Relaxed structures: ZnReF6

In ZnReF6, one Zn atom in 4 was replaced by Al, Ag or Cd. All runs used one cell of 32 atoms, in which the atoms and the lattice relaxed.

Al substituting for Zn in ZnReF6 (R-3), 1 in 4, spin-polarized, relaxed in r2SCAN:
{"group": "R-3", "cell": {"a": 10.057, "c": 13.778}, "sites": [["Al", "3a", 0, 0, 0], ["F", "18f", 0.0001, 0.3208, 0.7521], ["F", "18f", 0.0017, 0.8231, 0.751], ["F", "18f", 0.0082, 0.8451, 0.4178], ["F", "18f", 0.0267, 0.1593, 0.9235], ["Re", "3b", 0, 0, 0.5], ["Re", "9d", 0, 0.5, 0.5], ["Zn", "9e", 0, 0.5, 0]]}

Al substituting for Zn in ZnReF6 (R-3), 1 in 4, spin-polarized, relaxed in PBEsol:
{"group": "R-3", "cell": {"a": 10.197, "c": 13.693}, "sites": [["Al", "3a", 0, 0, 0], ["F", "18f", 0.0004, 0.3169, 0.7528], ["F", "18f", 0.0026, 0.8195, 0.7507], ["F", "18f", 0.012, 0.8493, 0.4177], ["F", "18f", 0.0312, 0.1599, 0.923], ["Re", "3b", 0, 0, 0.5], ["Re", "9d", 0, 0.5, 0.5], ["Zn", "9e", 0, 0.5, 0]]}

Ag substituting for Zn in ZnReF6 (R-3), 1 in 4, spin-polarized, relaxed in r2SCAN:
{"group": "R-3", "cell": {"a": 10.142, "c": 14.305}, "sites": [["Ag", "3a", 0, 0, 0], ["F", "18f", 0.0017, 0.8227, 0.0991], ["F", "18f", 0.0017, 0.8152, 0.7521], ["F", "18f", 0.0076, 0.3589, 0.4101], ["F", "18f", 0.0244, 0.8574, 0.4195], ["Re", "3b", 0, 0, 0.5], ["Re", "9d", 0, 0.5, 0.5], ["Zn", "9e", 0, 0.5, 0]]}

Ag substituting for Zn in ZnReF6 (R-3), 1 in 4, spin-polarized, relaxed in PBEsol:
{"group": "R-3", "cell": {"a": 10.327, "c": 14.186}, "sites": [["Ag", "3a", 0, 0, 0], ["F", "18f", 0.0004, 0.8097, 0.7537], ["F", "18f", 0.004, 0.179, 0.902], ["F", "18f", 0.0128, 0.3645, 0.4095], ["F", "18f", 0.0296, 0.8633, 0.4194], ["Re", "3b", 0, 0, 0.5], ["Re", "9d", 0, 0.5, 0.5], ["Zn", "9e", 0, 0.5, 0]]}

Cd substituting for Zn in ZnReF6 (R-3), 1 in 4, spin-polarized, relaxed in r2SCAN:
{"group": "R-3", "cell": {"a": 10.203, "c": 14.183}, "sites": [["Cd", "3a", 0, 0, 0], ["F", "18f", 0.0018, 0.8151, 0.7524], ["F", "18f", 0.003, 0.1734, 0.9066], ["F", "18f", 0.0116, 0.3573, 0.4119], ["F", "18f", 0.0225, 0.8567, 0.4191], ["Re", "3b", 0, 0, 0.5], ["Re", "9d", 0, 0.5, 0.5], ["Zn", "9e", 0, 0.5, 0]]}

Cd substituting for Zn in ZnReF6 (R-3), 1 in 4, spin-polarized, relaxed in PBEsol:
{"group": "R-3", "cell": {"a": 10.397, "c": 14.053}, "sites": [["Cd", "3a", 0, 0, 0], ["F", "18f", 0.001, 0.8094, 0.7536], ["F", "18f", 0.0089, 0.1745, 0.9074], ["F", "18f", 0.0128, 0.3161, 0.7448], ["F", "18f", 0.028, 0.8628, 0.419], ["Re", "3b", 0, 0, 0.5], ["Re", "9d", 0, 0.5, 0.5], ["Zn", "9e", 0, 0.5, 0]]}
